Relaxed structures from a DFT study of these cases:
- an As dangling bond (backed by two Ga and one In) with O in place of the As near the interface of Al2O3 on In0.5Ga0.5As(110)
- an As dangling bond (backed by two Ga and one In) near the interface of Al2O3 on In0.5Ga0.5As(110)

They can include metastable forms and reference structures, such as a clean host or a free molecule. Learned potentials proposed many of the starting structures, and made any amorphous part.

A periodic cell (Al60As53Ga30H3In24O91), relaxed in r2SCAN:
261
Lattice="11.849 0 0 0 12.4576 0 0.4713 -0.3127 30.4117" pbc="T T T"
As 1.659 4.138 0.146
As 1.631 8.246 0.187
As 7.365 8.273 0.186
As 1.64 12.451 0.31
As 7.808 4.15 0.431
Ga 3.098 6.205 0.492
Ga 9.07 1.911 0.649
Ga 8.897 6.459 0.663
Ga 8.946 10.038 0.73
Ga 2.735 10.312 0.824
As 7.729 12.289 0.803
Ga 2.768 2.111 0.873
H 8.539 12.304 2.083
In 0.235 4.143 2.361
In 0.283 8.231 2.443
In 6.122 4.181 2.512
In 6.066 8.226 2.477
In 0.183 12.375 2.503
As 10.493 2.045 2.628
As 4.463 2.132 2.636
As 4.439 6.181 2.59
As 10.443 6.211 2.56
As 4.409 10.271 2.615
As 10.458 10.257 2.646
In 5.85 12.411 2.707
As 1.738 -0.043 4.641
Ga 9.012 2.034 4.649
As 1.703 4.135 4.587
As 7.671 4.121 4.636
Ga 9.047 6.2 4.642
As 1.747 8.233 4.633
As 7.646 8.256 4.596
As 7.615 -0.043 4.677
Ga 3.075 2.07 4.712
Ga 3.137 6.172 4.674
Ga 3.079 10.321 4.704
Ga 9.009 10.329 4.666
In 0.135 -0.033 6.717
As 10.373 2.033 6.719
In 0.123 4.113 6.681
In 6.08 4.113 6.744
As 4.472 6.179 6.748
As 10.373 6.187 6.733
In 0.123 8.26 6.693
In 6.075 8.253 6.707
As 4.476 10.333 6.736
As 10.382 10.347 6.722
In 6.059 -0.034 6.791
As 4.459 2.046 6.775
As 1.726 -0.038 8.806
Ga 9.022 2.037 8.803
Ga 3.076 2.05 8.844
As 1.708 4.119 8.785
Ga 3.077 6.194 8.79
Ga 9.022 6.191 8.823
As 1.712 8.271 8.783
As 7.667 8.271 8.799
Ga 3.09 10.34 8.782
Ga 9.037 10.35 8.802
As 7.659 -0.038 8.86
As 7.655 4.11 8.853
As 4.459 6.194 10.839
As 4.457 10.339 10.83
In 6.037 -0.029 10.934
In 12.009 -0.031 10.914
As 4.44 2.038 10.932
As 10.388 2.034 10.863
In 6.035 4.114 10.94
In 11.991 4.104 10.893
As 10.397 6.188 10.899
In 6.058 8.263 10.876
In 12.005 8.267 10.901
As 10.387 10.347 10.874
Ga 8.989 2.053 12.904
Ga 3.163 6.166 12.929
Ga 3.126 10.347 12.905
Ga 8.899 10.375 12.858
As 1.749 -0.031 13.021
As 7.582 0.013 13.038
As 1.791 4.11 12.953
As 7.636 4.131 13.037
Ga 9.016 6.191 12.961
As 1.759 8.245 12.984
As 7.614 8.241 12.981
Ga 3.164 2.053 13.071
As 10.403 2.135 14.906
As 10.244 10.32 14.875
As 4.582 10.386 14.886
In 11.787 -0.048 14.956
In 12.052 4.13 15.011
As 10.386 6.147 15.029
In 11.893 8.324 15.003
As 4.46 6.07 15.051
In 5.982 8.195 15.071
As 4.549 2.09 15.248
In 6.207 0.002 15.344
In 6.323 4.068 15.342
Ga 2.626 6.447 16.689
Ga 3.022 10.311 16.738
O 8.068 4.039 16.804
As 1.638 -0.078 16.912
Ga 2.824 2.038 17.038
Ga 9.195 2.301 17.04
Ga 8.889 5.764 16.972
Ga 8.927 10.351 16.954
As 7.552 7.952 17.175
As 1.395 8.477 17.166
As 1.457 4.238 17.33
As 7.773 0.18 17.465
H 3.97 10.442 17.998
O 3.595 6.626 18.322
O 10.337 9.975 18.273
O 10.542 2.81 18.36
O 9.845 5.465 18.765
O 3.404 1.44 18.898
Al 11.217 4.355 18.971
O 10.429 0.411 19.099
O 5.033 4.048 19.104
Al 10.993 11.313 19.218
Al 2.085 0.136 19.281
Al 3.836 5.267 19.379
Al 3.869 7.833 19.574
Al 7.042 8.419 19.595
O 5.166 9.014 19.567
O 8.049 9.859 19.631
Al 9.749 9.08 19.709
O 0.806 11.158 19.722
Al 11.075 1.791 19.892
O 8.779 7.646 19.88
Al 4.037 2.667 19.985
O 6.271 11.538 20.049
O 1.065 1.375 20.219
O 2.817 4.078 20.212
Al 8.987 6.003 20.224
Al 4.854 10.599 20.318
O 3.204 11.283 20.255
O 5.934 2.28 20.424
Al 6.247 3.993 20.401
O 0.742 5.718 20.424
O 2.321 8.364 20.359
O 7.348 5.357 20.503
O 4.54 6.483 20.51
Al 1.901 10.102 20.544
O 10.908 3.587 20.647
Al 6.314 0.647 20.744
O 11.3 8.523 20.655
Al 8.108 11.171 20.741
O 10.059 10.691 20.764
Al 0.81 7.392 20.905
O 8.038 0.495 21.11
O 6.705 7.926 21.377
Al 1.682 4.617 21.463
Al 5.942 6.306 21.6
O 10.653 1.218 21.692
O 3.527 2.124 21.661
Al 1.822 1.784 21.751
O 9.839 5.903 21.831
O 5.454 4.487 21.916
Al 11.177 9.923 21.969
O 5.23 0.388 22.059
O 4.972 10.161 22.092
Al 8.992 1.394 22.227
Al 10.223 4.166 22.195
O 1.185 9.95 22.152
O 7.755 10.457 22.373
O 1.118 3.206 22.483
Al 6.451 9.232 22.533
O 8.731 3.134 22.585
O 2.63 5.425 22.713
O 0.569 7.08 22.72
O 1.398 0.497 22.929
Al 11.45 0.411 23.041
Al 4.808 1.949 22.978
Al 10.624 7.129 22.981
O 5.197 6.584 23.166
O 10.41 8.858 23.172
Al 4.75 11.584 23.224
Al 4.325 5.015 23.34
O 11.027 11.226 23.283
O 8.93 0.419 23.708
O 11.116 4.366 23.698
Al 1.957 9.644 23.713
O 2.888 8.165 23.825
O 6.443 1.948 23.872
Al 1.958 6.603 23.908
Al 7.949 11.362 23.926
O 4.27 3.397 24.032
O 4.08 0.716 24.145
Al 7.585 3.289 24.096
O 3.198 10.878 24.122
O 6.133 8.725 24.172
O 6.252 11.67 24.175
Al 0.457 2.984 24.279
O 11.178 1.541 24.365
Al 4.524 7.638 24.398
Al 2.331 0.557 24.457
O 6.907 4.739 24.648
O 10.107 6.689 24.602
Al 10.706 10.023 24.587
O 2.052 2.231 24.935
O 3.6 6.012 24.908
O 0.684 9.663 24.904
O 8.852 10.255 24.945
Al 9.501 1.265 25.222
Al 11.219 5.321 25.244
Al 5.998 0.65 25.263
O 8.813 2.907 25.336
O 0.896 6.382 25.381
Al 3.684 2.777 25.566
O 12.078 3.829 25.841
Al 6.549 8.505 25.891
O 2.041 -0.203 26.017
O 7.709 0.461 25.96
Al 3.318 11.027 25.96
O 7.516 7.005 26.061
Al 9.268 7.025 26.142
O 4.815 8.171 26.118
O 5.01 1.795 26.327
Al 6.841 5.304 26.279
O 4.928 11.462 26.296
O 10.764 10.32 26.36
Al 3.775 5.6 26.641
O 2.984 3.976 26.728
O 10.193 5.643 26.751
O 2.514 9.709 26.813
Al 0.646 9.941 26.758
Al 8.975 10.097 26.776
O 10.08 1.409 26.874
O 7.129 9.816 26.917
Al 8.976 3.041 27.143
O 5.367 5.431 27.08
Al 1.172 6.81 27.127
Al 1.31 3.663 27.237
O 9.446 8.366 27.272
O 2.89 6.957 27.424
O 7.727 4.303 27.473
Al 3.729 8.562 27.508
O 12.143 8.271 27.573
Al 7.911 0.335 27.725
Al 5.748 10.73 27.686
Al 1.75 0.318 27.795
O 0.937 1.971 27.806
O 0.735 5.263 27.938
O 0.494 11.455 27.951
O 9.069 11.462 27.974
Al 4.952 1.209 28.077
O 3.384 0.544 28.225
Al 11.079 1.85 28.237
O 6.272 -0.126 28.295
O 8.033 1.986 28.269
O 10.395 3.5 28.306
Al 10.848 5.202 28.342
O 4.73 9.577 28.475
Al 10.658 8.248 28.613
Al 6.944 3.319 28.849
Al 10.719 11.477 28.78
O 5.42 2.572 29.018
O 10.506 6.6 29.344
O 10.696 0.703 29.499
O 10.582 9.808 29.484
H 4.646 5.899 29.762

A periodic cell (Al60As53Ga30H3In24O91, charge +1, net moment 1 μB), relaxed in r2SCAN:
261
Lattice="11.849 0 0 0 12.4576 0 0.4713 -0.3127 30.4117" pbc="T T T"
As 1.646 4.134 0.143
As 1.62 8.241 0.184
As 7.35 8.271 0.184
As 1.628 12.446 0.31
As 7.801 4.149 0.432
Ga 3.085 6.2 0.489
Ga 9.058 1.909 0.651
Ga 8.884 6.461 0.663
Ga 8.93 10.036 0.73
Ga 2.721 10.306 0.824
As 7.716 12.287 0.798
Ga 2.754 2.106 0.871
H 8.524 12.3 2.081
In 0.217 4.135 2.354
In 0.269 8.224 2.437
In 6.109 4.173 2.506
In 6.05 8.217 2.471
In 0.167 12.366 2.499
As 10.479 2.037 2.633
As 4.449 2.124 2.635
As 4.426 6.171 2.588
As 10.43 6.204 2.561
As 10.444 10.249 2.645
As 4.396 10.262 2.616
In 5.835 12.403 2.696
Ga 8.996 2.022 4.649
As 1.689 4.121 4.582
As 7.657 4.108 4.634
Ga 9.031 6.187 4.637
As 1.735 8.22 4.627
As 7.632 8.243 4.591
As 1.725 12.402 4.637
Ga 3.06 2.058 4.705
Ga 3.122 6.157 4.668
Ga 3.063 10.309 4.699
Ga 8.993 10.316 4.66
As 7.602 12.402 4.67
In 0.119 -0.05 6.707
As 10.36 2.016 6.724
In 0.107 4.097 6.671
In 6.066 4.095 6.736
As 4.459 6.16 6.745
As 10.359 6.17 6.731
In 0.107 8.242 6.678
In 6.06 8.235 6.695
As 4.463 10.316 6.733
As 10.368 10.329 6.718
In 6.043 -0.05 6.774
As 4.445 2.03 6.772
As 1.713 -0.057 8.8
As 7.649 -0.059 8.845
Ga 3.061 2.031 8.832
Ga 9.007 2.017 8.803
As 1.694 4.097 8.779
Ga 3.062 6.171 8.78
Ga 9.007 6.17 8.814
As 1.7 8.248 8.77
As 7.653 8.249 8.793
Ga 3.074 10.318 8.77
Ga 9.021 10.327 8.789
As 7.643 4.089 8.85
As 4.444 6.165 10.837
As 4.442 10.313 10.822
In 6.017 -0.053 10.898
In 11.998 -0.054 10.901
As 4.425 2.015 10.928
As 10.377 2.01 10.877
In 6.023 4.088 10.93
In 11.981 4.082 10.884
As 10.385 6.162 10.894
In 6.042 8.235 10.861
In 11.991 8.238 10.876
As 10.38 10.323 10.863
Ga 8.893 10.34 12.835
Ga 8.967 2.032 12.906
Ga 3.157 6.133 12.925
Ga 3.104 10.315 12.883
As 1.736 -0.056 13.015
As 7.575 -0.02 13.003
As 1.773 4.079 12.957
As 7.63 4.112 13.038
Ga 9.016 6.166 12.954
As 1.754 8.211 12.955
As 7.611 8.213 12.965
Ga 3.151 2.028 13.06
As 10.256 10.284 14.847
As 10.394 2.085 14.924
As 4.533 10.32 14.884
In 11.808 -0.091 14.975
In 12.057 4.107 15.032
As 10.387 6.121 15.026
In 5.995 8.169 15.047
In 11.911 8.281 14.972
As 4.461 6.056 15.053
In 6.108 -0.049 15.233
As 4.541 2.084 15.251
In 6.315 4.062 15.329
Ga 2.634 6.43 16.695
Ga 2.987 10.267 16.749
As 1.654 -0.089 16.924
O 8.128 4.049 16.857
Ga 8.972 10.129 16.924
Ga 8.948 5.783 17.011
As 7.957 0.081 17.137
Ga 2.828 2.039 17.051
Ga 9.298 2.471 17.077
As 7.541 7.924 17.188
As 1.36 8.437 17.162
As 1.475 4.231 17.335
H 3.944 10.37 18.001
O 3.605 6.641 18.324
O 10.349 9.964 18.281
O 10.607 2.881 18.404
O 9.886 5.502 18.802
O 3.406 1.452 18.901
O 10.433 0.44 19.087
O 5.039 4.059 19.11
Al 11.298 4.441 19.081
Al 10.993 11.334 19.206
Al 2.09 0.142 19.295
Al 3.852 5.286 19.389
Al 3.883 7.854 19.574
Al 7.046 8.442 19.617
O 5.187 9.036 19.564
O 8.05 9.888 19.631
Al 9.758 9.091 19.73
O 0.803 11.164 19.726
Al 11.089 1.809 19.915
O 8.773 7.666 19.889
Al 4.039 2.682 19.989
O 6.273 11.611 19.965
O 1.073 1.384 20.231
O 2.816 4.101 20.21
Al 8.987 6.024 20.244
O 3.207 11.287 20.238
O 2.314 8.359 20.343
Al 4.875 10.638 20.294
O 5.951 2.287 20.411
Al 6.253 4.002 20.411
O 0.692 5.686 20.388
O 7.352 5.37 20.505
O 4.555 6.506 20.51
Al 1.905 10.103 20.54
O 10.912 3.591 20.696
O 11.303 8.529 20.65
Al 6.316 0.663 20.777
O 10.068 10.705 20.762
Al 8.142 11.184 20.76
Al 0.798 7.381 20.884
O 8.048 0.507 21.104
O 6.711 7.94 21.387
Al 1.678 4.615 21.47
Al 5.947 6.318 21.611
O 10.655 1.212 21.694
O 3.533 2.139 21.661
Al 1.83 1.789 21.768
O 9.831 5.914 21.847
O 5.453 4.497 21.916
Al 11.193 9.933 21.973
O 5.219 0.39 22.062
O 1.196 9.953 22.15
O 4.992 10.188 22.063
Al 8.998 1.401 22.236
Al 10.205 4.176 22.227
O 7.758 10.478 22.375
O 1.126 3.212 22.496
Al 6.452 9.251 22.539
O 8.722 3.137 22.595
O 2.634 5.439 22.698
O 0.568 7.059 22.693
O 1.402 0.501 22.938
Al 4.801 1.953 22.997
Al 10.627 7.133 22.993
Al 11.453 0.416 23.051
O 5.199 6.589 23.173
O 10.421 8.863 23.165
Al 4.741 11.583 23.226
Al 4.327 5.022 23.346
O 11.031 11.23 23.283
O 8.932 0.424 23.711
O 11.115 4.374 23.713
Al 1.961 9.647 23.718
O 2.884 8.164 23.815
O 6.435 1.942 23.875
Al 1.958 6.604 23.907
Al 7.946 11.374 23.946
O 4.263 3.403 24.038
O 4.069 0.714 24.147
Al 7.571 3.285 24.109
O 3.214 10.864 24.127
O 6.122 8.741 24.171
O 6.245 11.668 24.17
Al 0.455 2.992 24.296
O 11.176 1.548 24.37
Al 4.519 7.646 24.4
Al 2.324 0.573 24.473
O 6.895 4.74 24.648
O 10.11 6.701 24.612
Al 10.705 10.025 24.587
O 2.051 2.244 24.946
O 3.591 6.013 24.905
O 0.684 9.664 24.902
O 8.851 10.25 24.942
Al 9.497 1.268 25.23
Al 5.978 0.629 25.283
O 8.805 2.907 25.341
Al 11.218 5.328 25.26
O 0.894 6.391 25.379
Al 3.683 2.792 25.581
O 12.076 3.836 25.856
Al 6.545 8.513 25.89
O 2.038 -0.203 26.02
O 7.706 0.446 25.956
Al 3.322 11.034 25.964
O 7.513 7.013 26.056
O 4.811 8.177 26.117
Al 9.264 7.034 26.15
O 5.004 1.801 26.332
Al 6.838 5.312 26.279
O 4.934 11.486 26.293
O 10.763 10.327 26.357
Al 3.769 5.61 26.644
O 2.979 3.987 26.739
O 10.186 5.649 26.758
O 2.514 9.717 26.812
Al 0.643 9.949 26.76
Al 8.975 10.101 26.777
O 10.075 1.412 26.881
O 7.126 9.825 26.914
Al 8.972 3.051 27.148
O 5.362 5.44 27.076
Al 1.168 6.82 27.13
Al 1.306 3.671 27.257
O 9.442 8.373 27.278
O 2.886 6.967 27.423
O 7.723 4.314 27.475
Al 3.726 8.569 27.509
O 12.139 8.28 27.575
Al 7.912 0.34 27.725
Al 5.75 10.741 27.687
Al 1.745 0.319 27.805
O 0.932 1.973 27.812
O 0.729 5.276 27.944
O 0.488 11.458 27.954
O 9.069 11.465 27.976
Al 4.948 1.216 28.085
O 3.382 0.543 28.227
Al 11.075 1.855 28.244
O 6.272 -0.117 28.298
O 8.023 1.994 28.263
O 10.392 3.505 28.31
Al 10.843 5.21 28.35
O 4.726 9.59 28.469
Al 10.656 8.254 28.62
Al 6.936 3.327 28.848
Al 10.716 11.481 28.79
O 5.411 2.582 29.023
O 10.499 6.607 29.351
O 10.688 0.708 29.506
O 10.576 9.812 29.492
H 4.634 5.894 29.76

A periodic cell (Al60As53Ga30H3In24O91), relaxed in r2SCAN:
261
Lattice="11.849 0 0 0 12.4576 0 0.4713 -0.3127 30.4117" pbc="T T T"
As 1.651 4.13 0.15
As 1.627 8.239 0.187
As 7.363 8.267 0.183
As 1.634 12.444 0.311
As 7.813 4.147 0.431
Ga 3.093 6.197 0.492
Ga 9.07 1.907 0.655
Ga 8.897 6.456 0.663
Ga 8.941 10.034 0.73
Ga 2.731 10.304 0.825
As 7.727 12.286 0.802
Ga 2.76 2.102 0.877
H 8.533 12.298 2.085
In 0.228 4.134 2.366
In 0.277 8.225 2.442
In 6.118 4.172 2.509
In 6.06 8.217 2.473
In 0.173 12.367 2.503
As 10.486 2.038 2.639
As 4.456 2.124 2.637
As 4.434 6.172 2.588
As 10.438 6.204 2.562
As 10.449 10.249 2.647
As 4.405 10.264 2.614
In 5.845 12.404 2.707
As 1.693 4.126 4.592
As 7.662 4.113 4.636
Ga 9.038 6.192 4.642
As 1.739 8.225 4.63
As 7.635 8.247 4.594
As 1.729 12.407 4.637
Ga 9.003 2.026 4.665
Ga 3.065 2.063 4.713
Ga 3.128 6.162 4.673
Ga 3.07 10.314 4.702
Ga 8.998 10.32 4.667
As 7.606 12.407 4.68
In 0.122 -0.04 6.712
As 10.359 2.024 6.742
In 0.111 4.102 6.688
In 6.069 4.103 6.743
As 4.459 6.167 6.747
As 10.365 6.178 6.73
In 6.06 8.242 6.704
In 0.113 8.251 6.689
As 4.464 10.326 6.734
As 10.369 10.338 6.721
In 6.045 -0.039 6.792
As 4.444 2.039 6.777
As 1.711 -0.043 8.8
Ga 3.062 2.046 8.848
Ga 9.007 2.035 8.838
As 1.689 4.108 8.796
Ga 3.066 6.18 8.792
Ga 9.012 6.181 8.819
As 1.7 8.259 8.778
As 7.654 8.259 8.792
Ga 3.073 10.331 8.778
Ga 9.013 10.345 8.795
As 7.642 -0.04 8.862
As 7.641 4.106 8.85
As 4.441 6.171 10.842
As 4.454 10.326 10.814
In 6.015 -0.029 10.931
In 11.978 -0.023 10.895
As 4.429 2.045 10.936
As 10.351 2.036 10.93
In 11.971 4.094 10.909
As 10.376 6.179 10.896
In 6.04 8.241 10.866
In 11.968 8.268 10.878
As 10.363 10.349 10.86
In 6.048 4.103 10.955
Ga 3.093 6.191 12.901
As 1.721 8.267 12.949
Ga 3.12 10.343 12.879
Ga 8.894 10.342 12.857
As 1.778 -0.026 12.955
As 7.571 -0.02 13.032
Ga 8.95 2.028 13.002
As 1.745 4.108 12.986
Ga 8.99 6.16 12.959
As 7.594 8.222 12.971
Ga 3.166 2.073 13.086
As 7.596 4.114 13.083
In 11.842 -0.102 14.856
As 10.252 10.295 14.862
As 4.543 10.437 14.877
As 10.397 2.044 15.039
As 10.351 6.13 15.028
As 4.354 6.174 15.008
In 5.94 8.254 15.042
In 11.879 8.286 14.98
In 12.001 4.093 15.062
As 4.561 2.143 15.247
In 6.207 0.033 15.316
In 6.184 4.258 15.352
Ga 2.579 6.48 16.7
Ga 2.993 10.308 16.736
As 1.619 -0.067 16.905
O 7.551 4.59 16.855
Ga 8.745 5.934 16.906
Ga 8.898 10.229 16.915
Ga 2.825 2.042 17.017
As 7.513 8.101 17.15
As 1.344 8.499 17.168
As 1.456 4.255 17.343
Ga 9.754 1.416 17.358
As 7.776 -0.054 17.468
H 3.944 10.416 17.999
O 3.574 6.639 18.324
O 10.326 9.929 18.269
O 10.686 2.714 18.43
O 9.819 5.405 18.759
O 10.56 0.408 18.948
O 3.417 1.435 18.888
Al 11.206 4.336 18.957
O 4.999 4.05 19.096
Al 11.024 11.252 19.182
Al 2.128 0.125 19.266
Al 3.805 5.269 19.376
Al 3.869 7.834 19.58
Al 7.038 8.418 19.6
O 5.167 9.015 19.583
Al 9.741 9.055 19.715
O 8.063 9.834 19.706
O 0.828 11.147 19.705
O 8.766 7.614 19.825
Al 11.183 1.779 19.951
Al 4.04 2.671 19.972
O 6.283 11.541 20.067
O 2.8 4.066 20.218
Al 8.982 5.978 20.199
O 1.115 1.338 20.251
Al 4.868 10.598 20.335
O 3.222 11.29 20.266
O 5.955 2.281 20.378
Al 6.238 4.001 20.364
O 0.758 5.739 20.442
O 2.323 8.374 20.367
O 7.336 5.361 20.515
O 4.538 6.478 20.507
Al 1.918 10.109 20.552
Al 6.331 0.66 20.74
O 10.958 3.584 20.675
O 11.283 8.526 20.67
O 10.092 10.738 20.74
Al 8.109 11.178 20.759
Al 0.812 7.406 20.919
O 8.066 0.511 21.081
O 6.712 7.923 21.383
Al 1.672 4.614 21.466
O 10.671 1.153 21.647
Al 5.948 6.296 21.596
O 3.566 2.125 21.659
Al 1.874 1.774 21.776
O 9.838 5.914 21.822
O 5.442 4.469 21.901
Al 11.176 9.937 21.969
O 5.273 0.404 22.072
O 4.989 10.171 22.106
Al 9.018 1.393 22.217
Al 10.242 4.189 22.196
O 1.186 9.961 22.152
O 7.769 10.471 22.392
O 1.141 3.186 22.491
Al 6.469 9.233 22.539
O 8.772 3.129 22.582
O 2.62 5.422 22.719
O 0.572 7.104 22.732
O 1.426 0.485 22.939
Al 11.481 0.404 23.036
Al 4.837 1.967 22.985
Al 10.623 7.14 22.978
O 5.201 6.573 23.162
O 10.404 8.87 23.169
Al 4.769 11.598 23.232
Al 4.318 5.013 23.325
O 11.033 11.23 23.291
O 8.941 0.426 23.699
O 11.147 4.384 23.691
Al 1.965 9.65 23.714
O 2.9 8.173 23.819
O 6.467 1.962 23.881
Al 1.963 6.612 23.912
Al 7.96 11.373 23.946
O 4.283 3.404 24.041
O 4.1 0.725 24.144
Al 7.618 3.297 24.09
O 3.203 10.892 24.126
O 6.145 8.718 24.173
O 6.263 11.677 24.191
O 11.185 1.553 24.334
Al 0.477 2.988 24.276
Al 4.534 7.634 24.395
Al 2.356 0.547 24.471
O 6.954 4.753 24.633
O 10.118 6.696 24.603
Al 10.713 10.023 24.592
O 2.066 2.225 24.94
O 3.599 6.018 24.905
O 0.693 9.665 24.905
O 8.863 10.26 24.954
Al 9.519 1.268 25.215
Al 11.234 5.327 25.245
Al 6.018 0.665 25.265
O 8.838 2.91 25.333
O 0.907 6.388 25.388
Al 3.695 2.778 25.572
O 12.089 3.829 25.84
Al 6.557 8.504 25.895
O 2.057 -0.205 26.032
O 7.731 0.462 25.954
Al 3.326 11.018 25.968
O 7.527 7.007 26.066
Al 9.278 7.026 26.144
O 4.824 8.167 26.118
O 5.023 1.795 26.33
Al 6.86 5.303 26.268
O 4.933 11.454 26.304
O 10.775 10.315 26.365
Al 3.782 5.6 26.635
O 2.99 3.977 26.73
O 10.204 5.642 26.75
O 2.522 9.7 26.815
Al 0.655 9.938 26.764
Al 8.986 10.093 26.783
O 10.104 1.407 26.865
O 7.139 9.814 26.921
Al 8.994 3.044 27.138
O 5.378 5.416 27.055
Al 1.184 6.81 27.135
Al 1.317 3.662 27.24
O 9.456 8.363 27.277
O 2.902 6.953 27.429
O 7.743 4.303 27.467
Al 3.741 8.556 27.511
O 12.152 8.269 27.579
Al 7.925 0.334 27.722
Al 5.758 10.727 27.69
Al 1.763 0.315 27.811
O 0.948 1.969 27.81
O 0.744 5.261 27.941
O 0.504 11.451 27.955
O 9.081 11.461 27.976
Al 4.966 1.21 28.081
O 3.398 0.549 28.237
Al 11.09 1.846 28.239
O 6.286 -0.126 28.292
O 8.05 1.986 28.26
O 10.409 3.497 28.303
Al 10.857 5.201 28.343
O 4.74 9.572 28.478
Al 10.667 8.246 28.619
Al 6.961 3.32 28.843
Al 10.73 11.474 28.786
O 5.438 2.574 29.016
O 10.512 6.597 29.346
O 10.703 0.702 29.5
O 10.587 9.806 29.488
H 4.636 5.891 29.756
